Relaxed point defects in Ba2BS6 (P21/c)

Each is one defect in a periodic cell, named by the atoms that it adds and removes. Nearby atoms may have rearranged, and its site needn't be the most stable one. Unless it was free, the lattice is the bulk crystal's, which may come from another functional.

Cs in place of one Ba atom (B8Ba15CsS48, charge -1), loosely relaxed in r2SCAN+rVV10:
72
Lattice="9.1514 0 -0.0114 0 13.0251 0 2.0392 0 15.1627" pbc="T T T"
S 7.051 1.812 0.209
Ba 4.224 3.268 0.205
S 6.977 5.156 0.548
S 6.2 13.015 0.593
S 7.643 8.236 1.124
B 6.56 6.772 1.156
S 7.667 11.725 1.227
S 4.949 7.276 1.883
S 1.522 2.91 2.015
Ba 0.629 6.058 2.003
S 3.713 5.651 2.09
Ba 1.845 12.732 2.413
S 4.596 10.916 2.881
S 4.494 1.43 3.033
S 2.092 9.237 3.132
S 8.023 12.18 3.194
Cs 7.533 2.785 3.446
B 2.052 3.302 3.691
B 3.643 9.798 3.918
S 6.829 5.996 4.236
Ba 7.166 9.306 4.234
S 3.594 2.657 4.447
S 1.047 8.09 4.518
S 1.162 4.451 4.755
Ba 3.808 6.184 5.149
S 1.827 12.092 5.458
S 4.185 9.373 5.589
S 9.751 0.695 5.711
Ba 4.866 12.677 5.667
S 7.112 5.254 6.119
B 8.143 0.175 6.42
S 7.105 1.638 6.641
S 7.689 11.521 6.846
S 8.558 6.443 6.957
S 7.72 8.288 7.287
Ba 1.413 9.742 7.409
Ba 9.797 3.255 7.711
S 3.549 4.693 7.906
S 2.644 6.513 8.175
S 3.473 1.419 8.326
S 4.069 11.312 8.738
S 4.095 7.791 8.844
B 3.024 12.794 8.837
Ba 6.305 0.35 9.516
S 1.391 12.291 9.499
S 6.993 3.675 9.582
S 9.347 0.919 9.701
Ba 7.471 6.826 9.997
S 10.19 8.613 10.441
S 10.154 4.935 10.637
S 7.674 10.293 10.69
S 4.441 7.245 10.794
Ba 4.023 3.737 10.985
B 7.539 3.238 11.242
B 9.236 9.738 11.472
Ba 3.609 10.219 11.8
S 3.19 0.738 11.929
S 9.102 3.786 12.025
S 6.625 11.423 12.093
S 6.581 2.122 12.283
Ba 9.301 0.308 12.716
S 7.389 7.485 13.007
S 9.781 10.182 13.133
S 6.204 5.825 13.248
Ba 10.425 6.885 13.264
S 3.532 1.289 13.88
B 4.57 6.322 13.921
S 3.544 4.828 14.032
S 4.112 7.971 14.424
S 5.019 0.044 14.528
S 4.16 11.228 14.835
Ba 7.032 9.811 15.015

Cs in place of one Ba atom (B8Ba15CsS48, charge +1, atomic moments summing to 1.3 μB), loosely relaxed in r2SCAN+rVV10:
72
Lattice="9.1514 0 -0.0114 0 13.0251 0 2.0392 0 15.1627" pbc="T T T"
Ba 4.18 3.239 0.167
S 7.037 1.87 0.358
S 6.182 0.037 0.69
S 7.026 5.108 0.662
B 6.581 6.765 1.149
S 7.617 8.25 1.058
S 7.694 11.827 1.323
Ba 0.697 6.182 1.818
S 4.951 7.284 1.826
S 1.396 2.907 2.014
S 3.742 5.649 2.046
Ba 1.938 12.773 2.477
S 4.677 11.034 2.887
S 2.191 9.332 3.008
S 4.546 1.672 3.161
S 8.059 12.413 3.262
Ba 7.603 2.748 3.394
B 1.906 3.365 3.68
B 3.717 9.86 3.865
Ba 7.201 9.415 4.054
S 6.62 5.923 4.192
S 1.049 8.234 4.37
S 3.455 2.834 4.503
S 0.913 4.472 4.71
Ba 3.562 6.275 5.09
S 4.255 9.364 5.518
S 1.946 11.989 5.457
S 9.879 0.59 5.702
Ba 4.947 12.64 5.723
S 6.616 4.837 5.85
B 8.259 0.058 6.366
S 7.249 1.564 6.494
S 8.332 7.551 6.523
S 7.777 11.425 6.851
S 8.003 5.735 7.185
Ba 1.497 9.708 7.441
Ba 9.974 3.11 7.728
S 3.602 4.733 7.837
S 2.582 6.465 8.21
S 3.591 1.368 8.311
S 4.164 11.262 8.717
B 3.121 12.747 8.831
S 3.951 7.748 9.077
Ba 6.415 0.309 9.522
S 7.059 3.51 9.521
S 1.5 12.252 9.526
S 9.441 0.866 9.745
Cs 7.287 7.017 10.008
S 10.167 8.788 10.479
S 10.22 4.844 10.567
S 7.617 10.404 10.816
Ba 4.076 3.664 10.92
S 4.097 7.274 11.041
B 7.576 3.207 11.211
B 9.198 9.85 11.557
Ba 3.539 10.42 11.83
S 3.158 0.769 11.948
S 9.131 3.789 11.992
S 6.586 11.557 12.207
S 6.599 2.151 12.309
Ba 9.295 0.394 12.806
Ba 10.436 6.869 13.094
S 7.404 7.503 13.225
S 9.748 10.233 13.23
S 6.209 5.9 13.263
S 3.499 1.346 13.887
B 4.545 6.356 13.947
S 3.557 4.844 13.986
S 4.071 7.993 14.444
S 4.968 0.088 14.567
S 4.086 11.292 14.913
Ba 6.961 9.935 15.047

Cs in place of one Ba atom (B8Ba15CsS48, atomic moments summing to 0.6 μB), loosely relaxed in r2SCAN+rVV10:
72
Lattice="9.1514 0 -0.0114 0 13.0251 0 2.0392 0 15.1627" pbc="T T T"
Ba 4.212 3.257 0.147
S 7.024 1.775 0.25
S 6.988 5.144 0.545
S 6.202 12.968 0.595
S 7.614 8.234 1.123
B 6.558 6.754 1.154
S 7.687 11.714 1.287
S 4.944 7.24 1.9
S 1.513 2.913 1.974
Ba 0.649 6.087 1.957
S 3.736 5.608 2.11
Ba 1.832 12.747 2.442
S 4.586 10.932 2.875
S 4.496 1.435 3.024
S 2.082 9.253 3.131
S 7.993 12.216 3.231
Cs 7.537 2.822 3.45
B 2.035 3.311 3.645
B 3.634 9.816 3.918
S 6.809 6.015 4.224
Ba 7.171 9.312 4.233
S 3.582 2.651 4.408
S 1.049 8.091 4.512
S 1.164 4.449 4.735
Ba 3.79 6.227 5.165
S 1.852 12.098 5.462
S 4.183 9.392 5.586
S 9.775 0.696 5.693
Ba 4.89 12.674 5.703
S 7.093 5.269 6.092
B 8.162 0.176 6.411
S 7.131 1.64 6.634
S 7.716 11.523 6.843
S 8.557 6.441 6.934
S 7.722 8.282 7.269
Ba 1.413 9.739 7.435
Ba 9.82 3.264 7.718
S 3.559 4.711 7.9
S 2.649 6.526 8.183
S 3.486 1.427 8.307
S 4.075 11.322 8.724
B 3.033 12.805 8.826
S 4.09 7.804 8.88
Ba 6.318 0.345 9.531
S 1.404 12.298 9.497
S 7.002 3.667 9.579
S 9.361 0.925 9.699
Ba 7.463 6.831 9.991
S 10.175 8.617 10.445
S 10.163 4.934 10.637
S 7.663 10.303 10.706
S 4.435 7.225 10.818
Ba 4.027 3.728 10.968
B 7.551 3.23 11.238
B 9.224 9.74 11.486
Ba 3.603 10.217 11.788
S 3.206 0.713 11.921
S 9.112 3.783 12.021
S 6.609 11.426 12.11
S 6.592 2.106 12.274
Ba 9.316 0.307 12.702
S 7.4 7.474 13.006
S 9.776 10.171 13.147
S 6.209 5.82 13.24
Ba 10.433 6.885 13.237
S 3.531 1.295 13.858
B 4.579 6.314 13.921
S 3.546 4.826 14.026
S 4.122 7.958 14.451
S 4.978 0.028 14.571
S 4.099 11.226 14.861
Ba 6.979 9.788 14.998

Cs in place of one Ba atom (B8Ba15CsS48, charge +3, atomic moments summing to 1.3 μB), loosely relaxed in r2SCAN+rVV10:
72
Lattice="9.1514 0 -0.0114 0 13.0251 0 2.0392 0 15.1627" pbc="T T T"
Ba 4.091 3.25 0.101
S 6.943 1.892 0.24
S 6.094 0.054 0.616
S 6.941 5.122 0.65
S 7.543 8.245 1.078
B 6.49 6.767 1.163
S 7.583 11.851 1.293
S 4.844 7.262 1.811
Ba 0.626 6.164 1.859
S 1.352 2.895 1.951
S 3.677 5.607 2.024
Ba 1.851 12.769 2.458
S 4.528 10.929 2.881
S 4.534 1.595 3.079
S 2.077 9.159 3.155
S 7.944 12.449 3.228
Ba 7.535 2.816 3.324
B 1.919 3.336 3.601
B 3.642 9.77 3.937
Ba 7.162 9.428 4.008
S 6.753 5.909 4.15
S 3.47 2.787 4.412
S 0.995 8.108 4.55
S 0.987 4.47 4.65
Ba 3.711 6.199 5.072
S 1.939 11.898 5.423
S 9.868 0.499 5.56
S 4.231 9.326 5.578
Ba 4.952 12.637 5.639
S 6.981 5.131 6.003
B 8.254 0.083 6.32
S 7.303 1.625 6.487
S 7.949 8.188 6.813
S 7.757 11.467 6.833
S 8.446 6.264 6.924
Ba 1.153 2.902 7.393
Ba 1.464 9.744 7.538
S 3.816 4.559 7.836
S 2.501 6.111 8.09
S 3.772 1.257 8.349
S 4.197 11.133 8.797
B 3.224 12.655 8.894
S 3.539 7.561 9.106
Ba 6.59 0.079 9.378
S 1.551 12.297 9.566
S 9.605 1.009 9.732
S 8.284 4.097 9.826
Cs 6.84 7.269 9.789
S 10.038 8.732 10.543
S 10.067 4.891 10.643
S 7.586 10.451 10.882
Ba 3.891 3.464 10.95
S 3.723 6.922 11.025
B 8.032 3.308 11.469
B 9.151 9.846 11.618
Ba 3.547 10.283 11.891
S 3.217 0.628 11.96
S 6.717 2.263 11.966
S 6.547 11.64 12.239
S 9.507 3.828 12.43
Ba 9.348 0.292 12.783
S 7.254 7.542 13.063
S 6.102 5.918 13.215
Ba 10.319 7.053 13.328
S 9.735 10.241 13.278
S 3.518 1.352 13.857
S 3.426 4.881 13.922
B 4.449 6.373 13.929
S 4.037 8.005 14.494
S 4.967 0.098 14.603
S 4.054 11.315 14.897
Ba 6.915 9.915 15.046

Cs in place of one Ba atom (B8Ba15CsS48, charge +2, atomic moments summing to 0.6 μB), loosely relaxed in r2SCAN+rVV10:
72
Lattice="9.1514 0 -0.0114 0 13.0251 0 2.0392 0 15.1627" pbc="T T T"
Ba 4.138 3.327 0.034
S 6.979 1.885 0.291
S 6.133 0.047 0.684
S 6.931 5.137 0.714
S 7.525 8.267 1.147
B 6.483 6.785 1.235
S 7.653 11.861 1.315
Ba 0.648 6.195 1.868
S 4.836 7.276 1.87
S 1.464 2.926 1.992
S 3.649 5.614 1.976
Ba 1.965 12.815 2.509
S 4.609 10.936 2.895
S 4.641 1.611 3.061
S 2.15 9.184 3.198
S 8.046 12.486 3.238
Ba 7.639 2.826 3.327
B 2.055 3.368 3.638
B 3.714 9.802 3.971
Ba 7.261 9.509 4.051
S 6.997 5.949 4.221
S 3.61 2.796 4.429
S 1.056 8.151 4.604
S 1.144 4.503 4.696
Ba 3.918 6.254 4.915
S 2.005 11.948 5.489
S 0.804 0.573 5.608
S 4.305 9.376 5.617
Ba 5.019 12.692 5.635
S 7.255 5.215 6.087
B 8.32 0.156 6.316
S 7.354 1.682 6.457
S 7.831 11.542 6.846
S 7.881 8.331 6.96
S 8.548 6.459 7.101
Ba 1.215 2.994 7.488
Ba 1.488 9.751 7.564
S 2.712 5.846 7.729
S 4.202 4.471 7.758
S 3.804 1.194 8.385
S 4.255 11.077 8.873
B 3.276 12.592 8.953
S 2.994 7.212 9.217
Ba 6.652 0.159 9.396
S 7.775 3.897 9.523
S 1.601 12.271 9.639
S 9.669 0.996 9.756
Cs 6.465 7.189 9.771
S 9.848 5.044 10.164
S 10.03 8.828 10.592
S 2.799 6.098 10.94
S 7.575 10.488 10.885
Ba 4.011 3.245 10.98
B 7.901 3.359 11.233
B 9.126 9.916 11.671
S 9.443 4.053 11.985
Ba 3.491 10.339 11.998
S 3.115 0.544 12.107
S 6.777 2.26 12.072
S 6.494 11.643 12.242
Ba 9.232 0.321 12.826
S 7.121 7.579 12.91
S 5.966 5.893 13.077
S 9.668 10.296 13.347
Ba 10.116 7.057 13.391
B 4.355 6.34 13.821
S 3.322 4.855 13.925
S 3.548 1.34 13.951
S 3.916 7.986 14.382
S 5.02 0.09 14.649
Ba 6.871 9.832 15.019
S 4.085 11.324 14.99

One interstitial H atom (B8Ba16HS48, charge +1), loosely relaxed in r2SCAN+rVV10:
73
Lattice="9.1514 0 -0.0114 0 13.0251 0 2.0392 0 15.1627" pbc="T T T"
Ba 4.19 3.272 0.17
S 7.075 1.823 0.31
S 6.207 13.015 0.618
S 7.021 5.086 0.705
S 7.621 8.219 1.058
B 6.567 6.742 1.193
S 7.651 11.764 1.357
Ba 0.718 6.16 1.898
S 4.943 7.255 1.867
S 1.382 2.842 2.003
S 3.743 5.612 2.14
Ba 1.809 12.691 2.409
S 4.534 10.882 2.805
S 4.535 1.565 3.055
S 2.015 9.231 3.106
S 7.929 12.264 3.331
Ba 7.556 2.786 3.356
B 1.927 3.27 3.666
B 3.597 9.757 3.858
Ba 7.115 9.191 4.084
S 6.702 5.751 4.297
S 3.49 2.713 4.445
S 0.998 8.062 4.499
S 0.966 4.392 4.706
Ba 3.687 6.114 5.187
S 4.174 9.309 5.51
S 1.914 12.117 5.455
Ba 5.026 12.526 5.497
S 9.872 0.743 5.703
S 7.001 5.274 6.269
B 8.226 0.243 6.399
S 7.129 1.69 6.451
S 8.473 6.55 6.91
S 7.8 11.622 6.913
H 2.283 1.337 7.222
S 7.633 8.389 7.22
Ba 1.415 9.705 7.347
Ba 9.557 3.466 7.742
S 3.453 1.252 7.95
S 3.436 4.573 7.937
S 2.578 6.422 8.215
S 4.178 11.28 8.69
B 3.026 12.636 8.678
S 4.05 7.713 8.811
S 1.411 12.273 9.409
Ba 6.399 0.383 9.503
S 9.465 0.966 9.63
S 6.929 3.714 9.619
Ba 7.457 6.919 9.976
S 10.201 8.66 10.424
S 10.13 4.985 10.646
S 7.694 10.35 10.691
S 4.43 7.247 10.777
Ba 4.033 3.834 11.104
B 7.538 3.256 11.261
B 9.261 9.79 11.467
S 3.272 0.693 11.712
Ba 3.648 10.218 11.791
S 9.107 3.803 12.024
S 6.656 11.504 12.082
S 6.627 2.102 12.294
Ba 9.399 0.384 12.74
S 7.377 7.474 12.99
S 9.811 10.229 13.125
S 6.18 5.829 13.268
Ba 10.413 6.91 13.257
S 3.511 1.325 13.648
B 4.558 6.347 13.948
S 3.518 4.863 14.095
S 4.104 8.003 14.427
S 4.95 0.107 14.472
S 4.112 11.292 14.803
Ba 6.998 9.817 14.959

One interstitial H atom (B8Ba16HS48, charge -1), loosely relaxed in r2SCAN+rVV10:
73
Lattice="9.1514 0 -0.0114 0 13.0251 0 2.0392 0 15.1627" pbc="T T T"
S 7.677 2.181 0.282
Ba 4.622 3.18 0.266
S 5.563 12.874 0.441
S 7.014 5.293 0.775
S 7.312 11.919 0.976
S 7.646 8.368 1.221
B 6.564 6.923 1.325
Ba 0.724 6.165 2.014
S 4.915 7.335 2.02
S 1.644 2.907 2.086
S 3.783 5.614 2.13
Ba 1.997 12.741 2.324
S 7.953 12.385 2.896
S 4.563 10.883 2.98
S 4.71 1.569 3.127
S 2.089 9.202 3.236
Ba 7.811 2.612 3.41
B 2.141 3.284 3.77
B 3.655 9.736 4.022
Ba 7.234 9.462 4.201
S 6.887 5.618 4.275
S 3.693 2.7 4.561
S 1.043 8.034 4.611
S 1.143 4.36 4.819
Ba 3.88 6.099 5.201
S 1.703 12.038 5.333
S 9.698 0.683 5.643
S 4.229 9.287 5.667
Ba 4.759 12.666 5.736
B 8.075 0.195 6.349
S 7.151 5.159 6.257
S 7.059 1.684 6.513
S 7.616 11.566 6.833
S 8.562 6.464 6.97
S 7.676 8.298 7.236
Ba 1.402 9.724 7.423
Ba 9.792 3.195 7.817
S 3.534 4.635 7.972
S 3.399 1.369 8.239
S 2.659 6.476 8.201
S 4.035 11.297 8.701
B 2.954 12.758 8.79
S 4.102 7.765 8.879
S 1.34 12.242 9.481
Ba 6.249 0.378 9.565
S 6.992 3.672 9.652
S 9.295 0.852 9.8
Ba 7.449 6.862 10.005
S 10.161 8.589 10.429
S 10.167 4.966 10.667
S 7.625 10.265 10.662
S 4.428 7.252 10.843
Ba 4.061 3.797 11.132
B 7.576 3.24 11.305
B 9.19 9.721 11.444
S 3.191 0.739 11.741
Ba 3.551 10.237 11.752
S 9.14 3.809 12.066
S 6.587 11.408 12.06
S 6.649 2.112 12.357
Ba 9.364 0.345 12.973
S 7.354 7.464 13.045
S 9.726 10.165 13.104
S 6.178 5.797 13.34
Ba 10.386 6.903 13.328
S 3.486 1.334 13.683
B 4.543 6.306 14.011
S 3.504 4.826 14.141
S 4.923 0.066 14.397
S 4.08 7.966 14.481
S 4.01 11.279 14.775
H 10.494 3.2 15.128
Ba 6.94 9.835 15.052

One interstitial H atom (B8Ba16HS48, atomic moments summing to 0.6 μB), relaxed in r2SCAN+rVV10:
73
Lattice="9.1514 0 -0.0114 0 13.0251 0 2.0392 0 15.1627" pbc="T T T"
S 7.612 2.098 0.23
Ba 4.498 3.223 0.212
S 5.74 12.729 0.535
S 7.066 5.272 0.791
S 7.484 11.958 1.107
S 7.639 8.384 1.187
B 6.592 6.909 1.316
S 1.576 2.908 2.036
Ba 0.776 6.22 1.958
S 4.944 7.317 2.01
S 3.819 5.6 2.148
Ba 1.998 12.754 2.384
S 4.576 10.866 2.954
S 7.953 12.38 3.022
S 4.681 1.581 3.092
S 2.071 9.214 3.217
Ba 7.721 2.792 3.367
B 2.082 3.292 3.716
B 3.636 9.746 4.004
S 6.83 5.745 4.349
Ba 7.165 9.304 4.258
S 3.63 2.701 4.51
S 1.025 8.053 4.598
S 1.097 4.382 4.765
Ba 3.797 6.13 5.225
S 1.743 12.052 5.389
S 9.728 0.701 5.616
S 4.191 9.312 5.661
Ba 4.781 12.679 5.734
B 8.093 0.214 6.303
S 7.137 5.201 6.305
S 7.076 1.704 6.454
S 7.636 11.581 6.782
S 8.573 6.484 7.001
S 7.678 8.309 7.297
Ba 1.391 9.738 7.444
Ba 9.788 3.227 7.775
S 3.515 4.668 7.973
S 2.644 6.506 8.248
S 3.431 1.401 8.276
S 4.048 11.312 8.712
B 2.985 12.784 8.811
S 4.098 7.783 8.919
Ba 6.274 0.368 9.531
S 1.366 12.27 9.498
S 7.001 3.649 9.629
S 9.313 0.886 9.744
Ba 7.439 6.836 10.015
S 10.156 8.6 10.451
S 10.162 4.948 10.663
S 7.627 10.273 10.684
S 4.417 7.261 10.882
Ba 4.048 3.76 11.063
B 7.574 3.22 11.286
B 9.187 9.726 11.474
S 3.19 0.743 11.837
Ba 3.541 10.259 11.768
S 9.132 3.792 12.057
S 6.581 11.419 12.076
S 6.635 2.092 12.331
Ba 9.326 0.323 12.835
S 7.412 7.412 13.047
S 9.723 10.16 13.139
S 6.215 5.762 13.305
Ba 10.447 6.883 13.284
S 3.562 1.315 13.774
B 4.586 6.272 13.983
S 3.549 4.794 14.109
S 4.965 0.002 14.453
S 4.123 7.93 14.468
S 3.994 11.25 14.844
H 10.357 3.183 15.023
Ba 6.862 9.732 15
